Crystal record: AgCd2InO4 (I-42m)

This crystal was modelled from AgZn2InS4 (I-42m; itself a constructed crystal) by replacing S by O, then replacing Zn by Cd.

How was it computed?
We optimised the atoms and lattice with plane-wave r2SCAN in our DFT code, keeping the symmetry. For comparison we relaxed it with the hybrid HSE06 (VASP), PBEsol (our DFT code) and the machine-learned potential SevenNet-0+D3(BJ).

Computing times, on virtual CPUs of a shared AMD EPYC server
Method | k-points | One run
r2SCAN (our DFT code) | 7×7×7 | 60 s on 1 CPU
r2SCAN (VASP) | 7×7×7 | not given
PBEsol (our DFT code) | 7×7×7 | 43 s on 1 CPU
r2SCAN+D4 (our DFT code) | 7×7×7 | 32 s on 1 CPU
SCAN+rVV10 (VASP) | 7×7×7 | not given
HISS (our DFT code) | 3×3×3 | 41 s on 1 CPU
HSE06 (VASP) | 3×3×3 | not given
SevenNet-0+D3(BJ) | n/a | under 1 s on 1 CPU
One run is the wall time to compute the 8-atom cell from scratch, at fixed geometry with those k-points, plus any analysis of its bands, orbitals and charges, which differs between methods. Semilocal runs correct the energies, forces and stresses of HISS (our DFT code) and HSE06 (VASP) for a coarse k-mesh, and a single run's time leaves them out.

The HSE06 k-mesh is coarse, which can put its gap about 0.1 eV off.

Where are the atoms?
data_AgCd2InO4
_symmetry_space_group_name_H-M 'I-42m'
_symmetry_Int_Tables_number 121
_cell_length_a 5.169
_cell_length_b 5.169
_cell_length_c 9.755
_cell_angle_alpha 90
_cell_angle_beta 90
_cell_angle_gamma 90
loop_
_atom_site_label
_atom_site_fract_x
_atom_site_fract_y
_atom_site_fract_z
O1 0.2744 0.2744 0.1266
Cd1 0 0.5 0.25
Ag1 0 0 0
In1 0 0 0.5

Cd has 4 O at 2.20 Å; In has 4 O at 2.06 Å; Ag has 4 O at 2.36 Å.

What is known of its stability?
At 0 K, r2SCAN finds no imaginary vibration at the zone centre.

What does the calculation predict?
Property | r2SCAN | HSE06 | PBEsol | SevenNet-0+D3(BJ)
Band gap (eV) | 0.00 | 0.79 | 0.00 | n/a
Formation energy (eV/atom) | −1.085 | −0.968 | −0.920 | −0.968
Volume per atom (Å³) | 16.29 | 16.53 | 16.07 | 16.67
Bulk modulus (GPa) | n/a | n/a | 101 | 91
Harmonic-mean electron mass (m_e) | n/a | 0.159 | n/a | n/a
Harmonic-mean hole mass (m_e) | n/a | 0.66 | n/a | n/a
Shear modulus (GPa) | n/a | n/a | 8 | 11

It has no band gap in r2SCAN. The hybrid HISS in our DFT code disagrees on the band gap, giving 1.59 eV.